Relaxed crystal structures

AgRe2N4 (I-42m), relaxed in r2SCAN:
{"group": "I-42m", "cell": {"a": 4.501, "c": 10.493}, "sites": [["Re", "4d", 0, 0.5, 0.25], ["Ag", "2a", 0, 0, 0], ["N", "8i", 0.2465, 0.2465, 0.156]]}
